Relaxed structures: Fd-3m Ge(110) on Pnma Sr3SiO(001)

3 cells of Ge(110) on 1 of Sr3SiO(001), with [1-1-2] along [100]; the film is strained by +2.6% and +2.6% in the plane and −1.3% along its normal. The learned potential PET-MAD placed the film on the substrate, for up to three pairs of terminations. DFT then relaxed up to 6 Å on each side of the interface, with the rest of the substrate held and the rest of the film rigid, and the same atoms of each slab alone.

The interface (Ge66H6O14Si14Sr42), relaxed in r2SCAN+rVV10:
142
Lattice="7.1072 0 0 0 10.0566 0 0 0 60.48" pbc="T T F"
Sr 5.824 5.06 7.041
Sr 5.819 10.026 7.04
Sr 3.343 2.517 8.005
O 3.723 0.046 8.335
O 3.723 4.984 8.337
Sr 3.45 7.542 8.437
Si 6.992 7.544 8.447
Si 6.879 2.513 8.536
Sr 1.541 0.147 9.804
Sr 1.543 4.88 9.809
Sr 5.056 0.238 10.396
Sr 5.056 4.787 10.396
Sr 7.034 7.542 11.558
Si 3.354 2.515 11.866
O 7.098 5.041 11.905
Si 3.598 7.54 11.854
O 7.098 10.041 11.905
Sr 0.044 2.514 12.261
Sr 1.954 5.318 13.465
Sr 1.954 9.767 13.465
Sr 5.507 5.318 13.822
Sr 5.507 9.767 13.822
Sr 3.598 2.514 15.026
O 3.554 0 15.423
Si 6.99 2.514 15.448
O 3.554 5.028 15.423
Si 0.117 7.543 15.398
Sr 3.509 7.543 15.821
Sr 1.6 0.29 17.025
Sr 1.6 4.738 17.025
Sr 5.154 0.29 17.382
Sr 5.154 4.738 17.382
Sr 7.063 7.543 18.586
O 0 0 18.983
Si 3.437 2.514 18.959
O 0 5.028 18.983
Si 3.671 7.543 19.008
Sr 0.044 2.514 19.381
Sr 1.954 5.318 20.585
Sr 1.954 9.767 20.585
Sr 5.507 5.318 20.942
Sr 5.507 9.767 20.942
Sr 3.598 2.514 22.146
O 3.554 0 22.544
O 3.554 5.028 22.544
Si 0.117 7.543 22.519
Si 6.99 2.514 22.568
Sr 3.509 7.543 22.941
Sr 1.6 0.29 24.145
Sr 1.6 4.738 24.145
Sr 5.154 0.29 24.502
Sr 5.154 4.738 24.502
Sr 7.063 7.543 25.706
Si 3.443 2.517 26.04
O 7.091 0.036 26.069
O 0.001 5.008 26.102
Si 3.734 7.515 26.088
Sr 0.04 2.534 26.435
Sr 2.114 9.846 27.489
Sr 2.062 5.222 27.657
Sr 5.584 9.876 28.15
Sr 5.631 5.253 28.291
Si 0.453 7.705 29.119
Sr 3.811 2.468 29.284
O 3.476 10.051 29.367
O 3.527 5.01 29.487
Si 0.145 2.63 29.595
Sr 3.753 7.577 30.016
Sr 1.575 0.257 31.089
Ge 0.344 7.127 31.326
Sr 2.225 4.533 31.494
Ge 6.391 2.943 31.969
Ge 5.786 5.472 32.154
Ge 4.062 1.96 32.38
Ge 4.515 9.452 32.417
Ge 2.254 7.846 32.983
Ge 0.693 2.105 34.143
Ge 3.058 3.033 34.375
Ge 0.791 9.516 34.403
Ge 3.047 5.741 34.507
Ge 5.46 6.302 34.478
Ge 5.515 8.776 34.516
Ge 6.649 2.911 36.305
Ge 4.247 2.18 36.398
Ge 6.631 5.424 36.437
Ge 4.279 9.709 36.423
Ge 1.822 6.37 36.505
Ge 1.93 8.859 36.475
Ge 0.709 2.133 38.401
Ge 3.055 2.987 38.401
Ge 3.078 5.486 38.401
Ge 5.424 6.339 38.401
Ge 5.447 8.838 38.401
Ge 0.686 9.691 38.401
Ge 4.262 2.133 40.377
Ge 6.609 2.987 40.376
Ge 6.631 5.486 40.377
Ge 1.871 6.339 40.376
Ge 1.893 8.838 40.377
Ge 4.24 9.691 40.376
Ge 0.709 2.133 42.352
Ge 3.055 2.987 42.351
Ge 3.078 5.486 42.352
Ge 5.424 6.339 42.351
Ge 5.447 8.838 42.352
Ge 0.686 9.691 42.351
Ge 4.262 2.133 44.327
Ge 6.609 2.987 44.326
Ge 6.631 5.486 44.327
Ge 1.871 6.339 44.326
Ge 1.893 8.838 44.327
Ge 4.24 9.691 44.326
Ge 0.709 2.133 46.302
Ge 3.055 2.987 46.302
Ge 3.078 5.486 46.302
Ge 5.424 6.339 46.302
Ge 5.447 8.838 46.302
Ge 0.686 9.691 46.302
Ge 4.26 2.135 48.277
Ge 6.611 2.985 48.278
Ge 6.629 5.487 48.277
Ge 1.872 6.337 48.278
Ge 1.891 8.839 48.277
Ge 4.241 9.689 48.278
Ge 0.714 2.128 50.251
Ge 3.051 2.987 50.253
Ge 3.083 5.48 50.251
Ge 5.42 6.34 50.253
Ge 5.452 8.832 50.251
Ge 0.681 9.692 50.253
Ge 4.286 2.111 52.175
Ge 6.581 3.002 52.173
Ge 6.655 5.463 52.175
Ge 1.842 6.354 52.173
Ge 1.917 8.815 52.175
Ge 4.212 9.706 52.173
H 0.17 2.509 53.456
H 3.585 2.601 53.457
H 2.539 5.861 53.456
H 5.954 5.954 53.457
H 4.909 9.213 53.456
H 1.216 9.306 53.457

The strained slab of Fd-3m Ge(110) alone (Ge66H6), relaxed in r2SCAN+rVV10:
72
Lattice="7.1072 0 0 0 10.0566 0 0 0 34.56" pbc="T T F"
Ge 4.021 2.329 6.617
Ge 2.095 6.146 6.616
Ge 2.096 8.55 7.347
Ge 4.02 9.982 7.349
Ge 6.288 3.088 7.395
Ge 6.932 5.389 7.391
Ge 3.123 2.974 8.902
Ge 2.992 5.501 8.902
Ge 0.778 2.098 8.962
Ge 5.337 6.377 8.964
Ge 5.443 8.851 8.974
Ge 0.674 9.68 8.973
Ge 4.244 2.144 10.932
Ge 6.61 2.981 10.924
Ge 6.614 5.495 10.924
Ge 1.873 6.333 10.933
Ge 1.885 8.829 10.953
Ge 4.232 9.705 10.953
Ge 0.701 2.137 12.928
Ge 3.048 2.99 12.928
Ge 3.07 5.489 12.928
Ge 5.417 6.343 12.928
Ge 5.439 8.841 12.928
Ge 0.679 9.695 12.928
Ge 4.255 2.137 14.903
Ge 6.601 2.99 14.903
Ge 6.624 5.489 14.903
Ge 1.863 6.343 14.903
Ge 1.886 8.841 14.903
Ge 4.232 9.695 14.903
Ge 0.701 2.137 16.878
Ge 3.048 2.99 16.878
Ge 3.07 5.489 16.878
Ge 5.417 6.343 16.878
Ge 5.439 8.841 16.878
Ge 0.679 9.695 16.878
Ge 4.255 2.137 18.854
Ge 6.601 2.99 18.853
Ge 6.624 5.489 18.854
Ge 1.863 6.343 18.853
Ge 1.886 8.841 18.854
Ge 4.232 9.695 18.853
Ge 0.701 2.137 20.829
Ge 3.048 2.99 20.828
Ge 3.07 5.489 20.829
Ge 5.417 6.343 20.828
Ge 5.439 8.841 20.829
Ge 0.679 9.695 20.828
Ge 4.253 2.138 22.804
Ge 6.603 2.988 22.804
Ge 6.622 5.49 22.804
Ge 1.865 6.34 22.804
Ge 1.884 8.842 22.804
Ge 4.234 9.693 22.804
Ge 0.706 2.131 24.778
Ge 3.043 2.991 24.779
Ge 3.075 5.484 24.778
Ge 5.412 6.343 24.779
Ge 5.444 8.836 24.778
Ge 0.674 9.695 24.779
Ge 4.279 2.114 26.702
Ge 6.573 3.005 26.7
Ge 6.648 5.466 26.702
Ge 1.835 6.357 26.7
Ge 1.909 8.818 26.702
Ge 4.204 9.709 26.7
H 0.163 2.512 27.983
H 3.578 2.605 27.983
H 2.532 5.865 27.983
H 5.947 5.957 27.983
H 4.901 9.217 27.983
H 1.208 9.309 27.983

The interface (Ge66H6O14Si14Sr42), relaxed in r2SCAN+rVV10:
142
Lattice="7.1072 0 0 0 10.0566 0 0 0 60.48" pbc="T T F"
Sr 0.956 9.999 6.937
Sr 5.997 5.068 6.989
Sr 3.593 2.464 7.882
O 3.12 0.026 8.169
O 3.875 4.967 8.241
Sr 3.546 7.569 8.32
Si 7.077 7.533 8.422
Si 7.031 2.485 8.473
Sr 1.688 4.856 9.752
Sr 5.299 0.147 10.019
Sr 1.795 0.265 10.161
Sr 5.162 4.786 10.32
Sr 7.073 7.525 11.512
Si 3.502 2.482 11.814
Si 3.632 7.553 11.778
O 0.04 5.03 11.868
O 7.1 10.038 11.877
Sr 0.044 2.514 12.228
Sr 1.954 5.318 13.432
Sr 1.954 9.767 13.432
Sr 5.507 5.318 13.788
Sr 5.507 9.767 13.788
Sr 3.598 2.514 14.993
O 3.554 0 15.39
Si 6.99 2.514 15.415
O 3.554 5.028 15.39
Si 0.117 7.543 15.365
Sr 3.509 7.543 15.788
Sr 1.6 0.29 16.992
Sr 1.6 4.738 16.992
Sr 5.154 0.29 17.349
Sr 5.154 4.738 17.349
Sr 7.063 7.543 18.553
Si 3.437 2.514 18.925
O 0 0 18.95
O 0 5.028 18.95
Si 3.671 7.543 18.975
Sr 0.044 2.514 19.348
Sr 1.954 5.318 20.552
Sr 1.954 9.767 20.552
Sr 5.507 5.318 20.909
Sr 5.507 9.767 20.909
Sr 3.598 2.514 22.113
O 3.554 0 22.511
Si 6.99 2.514 22.535
O 3.554 5.028 22.511
Si 0.117 7.543 22.486
Sr 3.509 7.543 22.908
Sr 1.6 0.29 24.112
Sr 1.6 4.738 24.112
Sr 5.154 0.29 24.469
Sr 5.154 4.738 24.469
Sr 7.063 7.543 25.673
O 7.087 0.041 26.041
Si 3.444 2.52 26.02
O 7.103 5.014 26.07
Si 3.728 7.521 26.055
Sr 0.034 2.539 26.416
Sr 2.102 9.847 27.464
Sr 2.046 5.235 27.636
Sr 5.56 9.883 28.113
Sr 5.603 5.27 28.248
Si 0.428 7.716 29.102
Sr 3.806 2.484 29.273
O 3.455 0.008 29.35
O 3.511 5.029 29.467
Si 0.117 2.657 29.581
Sr 3.742 7.591 30.015
Sr 1.561 0.276 31.053
Ge 0.312 7.154 31.313
Sr 2.193 4.559 31.471
Ge 6.358 2.976 31.957
Ge 5.748 5.508 32.148
Ge 4.027 1.994 32.371
Ge 4.479 9.485 32.413
Ge 2.214 7.883 32.973
Ge 0.654 2.144 34.131
Ge 3.018 3.072 34.363
Ge 0.751 9.557 34.391
Ge 3.004 5.781 34.497
Ge 5.418 6.339 34.47
Ge 5.476 8.812 34.513
Ge 6.609 2.95 36.296
Ge 4.206 2.223 36.39
Ge 6.587 5.463 36.43
Ge 4.236 9.752 36.416
Ge 1.778 6.41 36.496
Ge 1.887 8.901 36.466
Ge 0.667 2.178 38.394
Ge 3.014 3.032 38.393
Ge 3.036 5.53 38.394
Ge 5.383 6.384 38.393
Ge 5.405 8.883 38.394
Ge 0.645 9.736 38.393
Ge 4.221 2.178 40.369
Ge 6.567 3.032 40.369
Ge 6.59 5.53 40.369
Ge 1.829 6.384 40.369
Ge 1.852 8.883 40.369
Ge 4.198 9.736 40.369
Ge 0.667 2.178 42.344
Ge 3.014 3.032 42.344
Ge 3.036 5.53 42.344
Ge 5.383 6.384 42.344
Ge 5.405 8.883 42.344
Ge 0.645 9.736 42.344
Ge 4.221 2.178 44.32
Ge 6.567 3.032 44.319
Ge 6.59 5.53 44.32
Ge 1.829 6.384 44.319
Ge 1.852 8.883 44.32
Ge 4.198 9.736 44.319
Ge 0.667 2.178 46.295
Ge 3.014 3.032 46.294
Ge 3.036 5.53 46.295
Ge 5.383 6.384 46.294
Ge 5.405 8.883 46.295
Ge 0.645 9.736 46.294
Ge 4.219 2.179 48.27
Ge 6.569 3.03 48.27
Ge 6.588 5.532 48.27
Ge 1.831 6.382 48.27
Ge 1.85 8.884 48.27
Ge 4.2 9.734 48.27
Ge 0.672 2.173 50.243
Ge 3.009 3.032 50.245
Ge 3.041 5.525 50.243
Ge 5.378 6.385 50.245
Ge 5.41 8.877 50.243
Ge 0.64 9.737 50.245
Ge 4.244 2.155 52.168
Ge 6.539 3.047 52.166
Ge 6.613 5.508 52.168
Ge 1.801 6.399 52.166
Ge 1.875 8.86 52.168
Ge 4.17 9.751 52.166
H 0.129 2.554 53.449
H 3.543 2.646 53.449
H 2.498 5.906 53.449
H 5.912 5.999 53.449
H 4.867 9.258 53.449
H 1.174 9.351 53.449
